Relaxed structures: P-3m1 SrZn2P2(0001) on R-3m KPrS2(0001)

2 cells of SrZn2P2(0001) on 2 of KPrS2(0001), with [11-20] along [1-210]; the film is strained by +3.4% and +3.4% in the plane and −1.8% along its normal. The learned potential PET-MAD placed the film on the substrate, for up to three pairs of terminations. DFT then relaxed up to 6 Å on each side of the interface, with the rest of the substrate held and the rest of the film rigid, and the same atoms of each slab alone.

The interface (6 K, 16 P, 6 Pr, 12 S, 8 Sr and 16 Zn atoms), relaxed in r2SCAN+rVV10:
64
Lattice="4.2073 0 0 0 7.2872 0 0 0 64" pbc="T T F"
K 2.101 3.674 7.483
S 4.205 2.463 9.246
S 2.102 6.048 9.312
Pr 2.1 1.196 10.806
Pr 4.202 4.875 10.889
S 4.205 0.03 12.418
S 2.102 3.614 12.422
K 0 2.429 14.489
K 2.104 6.073 14.489
S 2.104 1.214 16.591
S 0 4.858 16.591
Pr 0 0 18.138
Pr 2.104 3.644 18.138
S 0 2.429 19.686
S 2.104 6.073 19.686
K 2.104 1.214 21.788
K 0 4.858 21.788
S 2.103 3.649 23.917
S 0 7.282 23.901
Pr 0 2.402 25.454
Pr 2.103 6.104 25.481
S 2.103 1.207 27.046
S 0 4.867 26.999
K 2.103 3.663 28.703
Zn 2.103 1.086 30.744
Zn 4.206 4.835 30.959
P 4.206 2.356 31.206
P 2.102 5.996 31.292
Sr 2.102 3.552 33.27
Sr 4.206 7.243 33.272
P 2.102 1.147 35.183
P 4.205 4.792 35.176
Zn 4.205 2.358 35.83
Zn 2.102 6.002 35.83
Zn 2.107 1.144 37.663
Zn 0.003 4.788 37.663
P 0.001 2.358 38.309
P 2.105 6.002 38.309
Sr 2.105 3.573 40.222
Sr 0.001 7.216 40.222
P 2.104 1.146 42.136
P 0.001 4.789 42.136
Zn 4.205 2.358 42.78
Zn 2.102 6.002 42.78
Zn 2.107 1.144 44.613
Zn 0.003 4.788 44.613
P 0.001 2.358 45.259
P 2.105 6.002 45.259
Sr 2.105 3.573 47.172
Sr 0.001 7.216 47.172
P 2.104 1.146 49.086
P 0.001 4.789 49.086
Zn 4.205 2.358 49.73
Zn 2.102 6.002 49.73
Zn 2.107 1.144 51.563
Zn 0.003 4.788 51.563
P 0.002 2.358 52.206
P 2.105 6.002 52.206
Sr 2.104 3.573 54.102
Sr 0 7.216 54.102
P 2.103 1.145 56.121
P 4.206 4.788 56.121
Zn 4.206 2.359 56.44
Zn 2.103 6.003 56.44

The slab of R-3m KPrS2(0001) alone (6 K, 6 Pr and 12 S atoms), relaxed in r2SCAN+rVV10:
24
Lattice="4.2073 0 0 0 7.2872 0 0 0 34.56" pbc="T T F"
K 2.101 3.674 6.625
S 4.205 2.463 8.388
S 2.102 6.048 8.454
Pr 2.1 1.196 9.947
Pr 4.202 4.875 10.03
S 4.205 0.03 11.559
S 2.102 3.614 11.564
K 0 2.429 13.631
K 2.104 6.073 13.631
S 2.104 1.214 15.733
S 0 4.858 15.733
Pr 0 0 17.28
Pr 2.104 3.644 17.28
S 0 2.429 18.827
S 2.104 6.073 18.827
K 2.104 1.214 20.929
K 0 4.858 20.929
S 2.104 3.675 23.02
S 0.001 7.256 23.037
Pr 0.001 2.409 24.531
Pr 2.104 6.098 24.621
S 2.104 1.242 26.089
S 0.001 4.826 26.16
K 2.104 3.599 27.9

The strained slab of P-3m1 SrZn2P2(0001) alone (16 P, 8 Sr and 16 Zn atoms), relaxed in r2SCAN+rVV10:
40
Lattice="4.2073 0 0 0 7.2872 0 0 0 40.32" pbc="T T F"
Zn 2.101 1.15 7.416
Zn 4.204 4.795 7.417
P 4.203 2.364 7.738
P 2.099 6.007 7.738
Sr 2.1 3.579 9.755
Sr 4.203 7.223 9.757
P 2.103 1.149 11.653
P 4.206 4.791 11.652
Zn 0 2.363 12.293
Zn 2.104 6.006 12.293
Zn 2.109 1.149 14.127
Zn 0.005 4.792 14.127
P 0.003 2.363 14.773
P 2.107 6.006 14.773
Sr 2.107 3.577 16.685
Sr 0.003 7.221 16.685
P 2.106 1.15 18.6
P 0.003 4.794 18.6
Zn 0 2.363 19.243
Zn 2.104 6.006 19.243
Zn 2.109 1.149 21.077
Zn 0.005 4.792 21.077
P 0.003 2.363 21.723
P 2.107 6.006 21.723
Sr 2.107 3.577 23.636
Sr 0.003 7.221 23.636
P 2.106 1.15 25.55
P 0.003 4.794 25.55
Zn 0 2.363 26.194
Zn 2.104 6.006 26.194
Zn 2.109 1.149 28.027
Zn 0.005 4.792 28.027
P 0.004 2.363 28.67
P 2.107 6.006 28.67
Sr 2.106 3.577 30.566
Sr 0.002 7.221 30.566
P 2.105 1.149 32.585
P 0.001 4.793 32.585
Zn 0.001 2.364 32.904
Zn 2.105 6.008 32.904
